Relaxed structures from a DFT study of SiF adsorbed on Si-terminated Mo5Si3(110)

They can include metastable forms and reference structures, such as a clean host or a free molecule. Learned potentials proposed many of the starting structures, and made any amorphous part.

A slab (FMo30Si25), relaxed in rev-vdW-DF2 with the first 21 atoms held:
56
Lattice="10.0396 0 0 -0.743 10.012 0 0 0 22.5" pbc="T T F"
Si 9.141 0.834 6
Si 7.344 2.503 6
Si 5.547 4.172 6
Si 3.75 5.84 6
Si 1.953 7.509 6
Si 0.156 9.178 6
Mo 6.842 0.161 7.01
Mo 1.4 1.508 7.01
Mo 3.248 3.498 7.01
Mo 7.846 4.845 7.01
Mo -0.346 6.835 7.01
Mo 4.251 8.183 7.01
Si 4.121 0.834 7.129
Si 0.527 4.172 7.129
Si 6.973 7.509 7.129
Mo 8.93 2.409 8.058
Mo 5.758 2.597 8.058
Mo 5.335 5.746 8.058
Mo 2.164 5.935 8.058
Mo 1.741 9.083 8.058
Mo 8.61 9.272 8.058
Si 0.769 0.842 9.38
Si 7.466 0.812 9.398
Mo 3.233 1.659 9.418
Mo 1.406 3.356 9.425
Si 3.866 4.177 9.38
Si 7.221 4.175 9.374
Mo -0.359 4.994 9.428
Mo 7.852 6.693 9.424
Si 0.276 7.508 9.374
Si 3.648 7.512 9.398
Mo 6.084 8.334 9.443
Mo 5.001 0.018 9.48
Mo 8.925 2.417 10.714
Mo 5.743 2.578 10.717
Mo 5.334 5.76 10.739
Mo 2.156 5.939 10.714
Mo 1.76 9.1 10.717
Mo 8.596 9.273 10.739
Mo 1.397 1.516 11.737
Mo 3.24 3.5 11.737
Mo 7.847 4.865 11.728
Mo -0.365 6.833 11.728
Si 4.073 0.879 11.839
Si 0.526 4.173 11.829
Si 6.98 7.502 11.789
Mo 6.885 0.246 11.888
Mo 4.169 8.133 11.888
Si 5.542 4.161 12.736
Si 0.166 9.183 12.736
Si 9.19 0.856 12.795
Si 7.355 2.57 12.77
Si 3.732 5.79 12.795
Si 1.887 7.493 12.77
Si 4.763 9.561 13.719
F 4.337 9.956 15.22

A slab (FMo30Si25), relaxed in rev-vdW-DF2 with the first 21 atoms held:
56
Lattice="10.0396 0 0 -0.743 10.012 0 0 0 22.5" pbc="T T F"
Si 9.141 0.834 6
Si 7.344 2.503 6
Si 5.547 4.172 6
Si 3.75 5.84 6
Si 1.953 7.509 6
Si 0.156 9.178 6
Mo 6.842 0.161 7.01
Mo 1.4 1.508 7.01
Mo 3.248 3.498 7.01
Mo 7.846 4.845 7.01
Mo -0.346 6.835 7.01
Mo 4.251 8.183 7.01
Si 4.121 0.834 7.129
Si 0.527 4.172 7.129
Si 6.973 7.509 7.129
Mo 8.93 2.409 8.058
Mo 5.758 2.597 8.058
Mo 5.335 5.746 8.058
Mo 2.164 5.935 8.058
Mo 1.741 9.083 8.058
Mo 8.61 9.272 8.058
Mo 5.018 0.021 9.439
Si 0.783 0.843 9.381
Si 7.487 0.83 9.379
Mo 3.241 1.643 9.439
Mo 1.399 3.353 9.439
Si 3.852 4.148 9.364
Si 7.241 4.181 9.394
Mo -0.35 5.005 9.439
Mo 7.856 6.692 9.424
Si 0.274 7.528 9.379
Si 3.635 7.529 9.393
Mo 6.092 8.329 9.423
Mo 5.316 5.723 10.647
Mo 8.927 2.466 10.744
Mo 5.764 2.577 10.706
Mo 2.143 5.938 10.706
Mo 1.799 9.085 10.744
Mo 8.631 9.293 10.725
Mo 6.846 0.197 11.739
Mo 1.407 1.514 11.742
Mo 3.217 3.465 11.733
Mo -0.306 6.84 11.741
Mo 7.805 4.909 11.789
Si 7.05 7.593 11.75
Mo 4.319 8.145 11.788
Si 4.147 0.816 11.851
Si 0.507 4.194 11.85
Si 9.154 0.854 12.769
Si 7.354 2.512 12.794
Si 5.462 4.079 12.789
Si 3.659 5.75 12.786
Si 1.962 7.523 12.794
Si 0.174 9.191 12.769
Si 5.912 6.378 13.401
F 6.271 6.742 14.935

A slab (FMo30Si25), relaxed in rev-vdW-DF2 with the first 21 atoms held:
56
Lattice="10.0396 0 0 -0.743 10.012 0 0 0 22.5" pbc="T T F"
Si 9.141 0.834 6
Si 7.344 2.503 6
Si 5.547 4.172 6
Si 3.75 5.84 6
Si 1.953 7.509 6
Si 0.156 9.178 6
Mo 6.842 0.161 7.01
Mo 1.4 1.508 7.01
Mo 3.248 3.498 7.01
Mo 7.846 4.845 7.01
Mo -0.346 6.835 7.01
Mo 4.251 8.183 7.01
Si 4.121 0.834 7.129
Si 0.527 4.172 7.129
Si 6.973 7.509 7.129
Mo 8.93 2.409 8.058
Mo 5.758 2.597 8.058
Mo 5.335 5.746 8.058
Mo 2.164 5.935 8.058
Mo 1.741 9.083 8.058
Mo 8.61 9.272 8.058
Mo 5 0.014 9.425
Si 0.774 0.833 9.386
Si 7.461 0.84 9.381
Mo 3.237 1.656 9.412
Mo 1.412 3.351 9.412
Si 3.882 4.181 9.381
Si 7.195 4.183 9.384
Mo -0.356 4.988 9.424
Mo 7.852 6.691 9.432
Si 0.286 7.503 9.381
Si 3.639 7.485 9.384
Mo 6.092 8.325 9.432
Mo 8.96 2.427 10.72
Mo 1.757 9.115 10.72
Mo 8.589 9.25 10.746
Mo 5.737 2.583 10.751
Mo 5.333 5.743 10.813
Mo 2.152 5.913 10.751
Mo 6.823 0.149 11.73
Mo 7.922 4.867 11.715
Mo -0.356 6.816 11.73
Mo 4.268 8.261 11.715
Si 4.113 0.858 11.819
Mo 1.396 1.503 11.76
Mo 3.219 3.467 11.754
Si 0.551 4.165 11.819
Si 6.967 7.503 11.839
Si 7.378 2.498 12.729
Si 1.945 7.543 12.73
Si 9.142 0.833 12.767
Si 0.154 9.179 12.767
Si 5.695 4.2 12.862
Si 3.767 5.99 12.862
Si 3.738 4.026 14.098
F 3.489 3.759 15.664
